Relaxed structures: amorphous Zr68Ta32 oxide

A learned potential made each cell by melting and quenching, and DFT then relaxed it at 0 K.

A cell of the glass, with its volume free (O69Ta10Zr22), relaxed in r2SCAN+rVV10:
101
Lattice="10.8434 0 0 0 10.8434 0 0 0 10.8434" pbc="T T T"
Zr 10.305 2.504 0.024
O 3.537 7.52 0.014
O 1.647 9.484 0.032
O 4.679 9.968 0.017
O 8.464 8.848 0.206
Ta 2.741 0.069 0.268
Zr 2.356 3.435 0.428
O 1.49 1.48 0.496
O 1.8 5.783 0.499
O 6.543 0.887 0.707
O 4.124 2.2 0.774
O 8.97 4.061 0.783
Ta 7.129 4.995 0.808
O 5.403 5.729 0.955
O 9.054 1.324 1.134
Zr 10.356 5.546 1.194
O 0.53 3.683 1.359
Ta 3.494 6.332 1.494
O 10.357 7.638 1.735
O 8.165 6.239 1.759
O 6.628 3.404 1.929
Zr 5.495 10.186 1.928
O 3.336 4.408 1.995
O 3.36 10.588 2.042
O 6.086 8.242 2.197
Zr 8.392 8.319 2.3
O 7.589 10.266 2.431
O 2.4 7.467 2.503
Zr 7.67 1.515 2.642
Zr 4.693 2.91 2.636
O 5.657 1.153 3.159
O 0.068 5.643 3.227
O 3.013 1.904 3.361
O 4.444 6.387 3.367
Zr 0.625 7.744 3.375
O 9.723 8.943 3.785
O 1.362 9.614 3.786
O 4.723 9.508 3.888
O 9.171 0.954 4.059
O 7.541 7.478 4.105
Ta 5.663 7.835 4.149
Zr 3.044 10.721 4.145
O 7.439 2.718 4.482
O 4.549 3.627 4.676
O 2.073 4.728 4.806
Zr 10.594 10.475 4.792
O 10.515 3.173 4.892
O 1.307 0.95 4.99
Zr 2.268 2.685 5.093
Ta 10.741 5.208 5.137
Ta 3.857 5.541 5.124
O 8.904 5.418 5.202
O 5.69 6.142 5.37
O 0.529 7.017 5.413
O 4.046 1.189 5.636
Ta 9.002 2.253 5.566
O 3.156 7.181 5.657
Zr 5.851 2.222 5.937
O 6.122 8.496 5.929
O 2.794 9.813 6.115
O 6.995 0.647 6.154
Zr 7.587 6.623 6.152
O 0.155 9.423 6.454
O 9.815 0.798 6.616
Zr 1.802 8.146 6.849
O 0.287 4.58 6.896
O 8.057 3.077 6.994
O 3.775 4.842 6.998
O 8.37 8.201 7.047
O 2.369 2.549 7.095
O 6.565 5.038 7.372
Zr 6.907 9.807 7.387
Zr 3.265 0.458 7.472
O 5.204 2.519 7.835
O 8.957 5.935 7.825
O 4.925 10.077 7.917
Zr 1.812 4.317 8.092
Ta 10.521 10.479 8.133
O 1.405 0.252 8.254
O 1.742 6.415 8.288
Ta 8.111 4.416 8.531
Ta 4.982 4.737 8.504
O 2.781 8.671 8.574
O 8.677 9.879 8.653
O 0.003 8.624 8.807
O 4.848 6.481 8.898
O 6.681 8.398 9.023
O 6.897 0.628 9.09
Zr 8.822 7.712 9.156
O 9.288 3.23 9.265
Zr 4.7 8.512 9.357
O 3.573 0.953 9.497
O 3.544 4.072 9.617
O 1.008 3.477 9.668
O 10.076 0.686 9.752
O 6.398 3.757 9.796
Zr 5.465 1.74 9.891
O 7.724 5.835 9.954
Zr 1.452 7.518 9.997
O 10.369 6.58 10.237
Zr 8.229 10.808 10.534

A cell of the glass, with its volume free (O67Ta10Zr21), relaxed in r2SCAN+rVV10:
98
Lattice="10.5227 0 0 0 10.5227 0 0 0 10.5227" pbc="T T T"
Zr 6.256 4.1 0.039
Zr 8.307 8.829 0.156
O 10.012 7.728 0.372
O 4.05 0.11 0.455
O 8.074 3.003 0.565
O 9.997 5.243 0.595
O 0.969 10.154 0.579
O 9.002 0.423 0.729
O 6.739 10.336 0.787
O 2.305 7.895 0.948
O 5.797 2.125 0.962
O 4.52 4.218 1.15
O 2.259 5.335 1.164
O 7.292 5.472 1.174
Ta 2.627 9.746 1.319
Zr 3.835 2.243 1.53
Ta 0.222 1.195 1.606
Ta 7.46 1.355 1.722
O 0.51 3.125 1.724
Zr 0.659 6.69 1.748
O 4.588 6.761 1.75
O 8 8.297 2.12
O 2.176 1.094 2.155
Zr 8.884 4.305 2.157
O 9.209 2.146 2.663
O 2.701 3.515 2.739
Ta 3.685 5.282 2.733
Zr 6.538 6.84 2.659
O 10.473 5.236 3.093
O 2.98 9.322 3.135
O 10.337 10.458 3.075
O 7.189 3.074 3.217
O 5.633 5.088 3.349
O 7.609 0.408 3.398
O 2.281 6.415 3.386
O 0.149 7.779 3.501
O 4.601 2.155 3.589
O 8.081 5.839 3.586
Zr 8.935 9.217 3.801
O 6.609 8.165 4.297
Ta 5.722 3.427 4.464
Zr 2.24 8.129 4.497
Zr 2.464 2.746 4.638
O 3.855 4.373 4.59
Zr 8.683 1.923 4.709
Zr 9.659 6.063 4.79
O 4.295 7.084 4.813
O 0.333 2.146 5.144
O 9.141 3.994 5.176
O 2.569 0.767 5.285
O 9.053 7.932 5.433
O 5.374 10.316 5.394
O 9.1 0.031 5.613
O 6.852 2.28 5.648
O 1.729 4.326 5.709
Ta 5.486 8.397 5.819
O 0.903 9.115 5.847
O 5.795 4.515 6.149
O 3.47 8.954 6.104
Zr 0.773 0.545 6.343
O 4.028 2.432 6.346
Zr 3.702 5.566 6.252
O 2.139 6.891 6.39
Ta 4.031 0.361 6.63
Zr 0.043 3.803 6.79
O 10.014 5.777 6.883
O 7.08 8.101 6.99
O 5.056 6.878 7.239
Zr 9.039 8.937 7.246
O 8.911 2.496 7.338
Zr 6.892 3.334 7.487
O 1.612 2.408 7.592
Ta 2.03 8.408 7.601
O 5.216 9.612 7.728
O 2.311 10.323 7.704
O 10.176 0.094 7.973
O 3.225 4.769 8.06
O 0.233 8.058 8.161
Ta 3.375 2.897 8.313
O 4.318 1.178 8.468
O 7.395 5.076 8.604
Ta 6.497 6.892 8.575
O 5.284 3.493 8.783
O 10.284 4.136 8.823
O 6.987 1.712 8.887
O 8.421 7.465 8.905
O 8.014 10.004 8.901
O 3.187 7.987 8.987
Zr 9.062 1.338 9.087
Zr 10.068 6.198 9.076
Zr 5.801 0.011 9.44
O 1.474 5.949 9.519
O 5.267 5.934 9.745
O 6.317 8.29 9.911
O 0.172 1.915 10.185
O 2.838 2.836 10.181
Zr 3.36 6.467 10.31
Zr 0.974 3.849 10.459
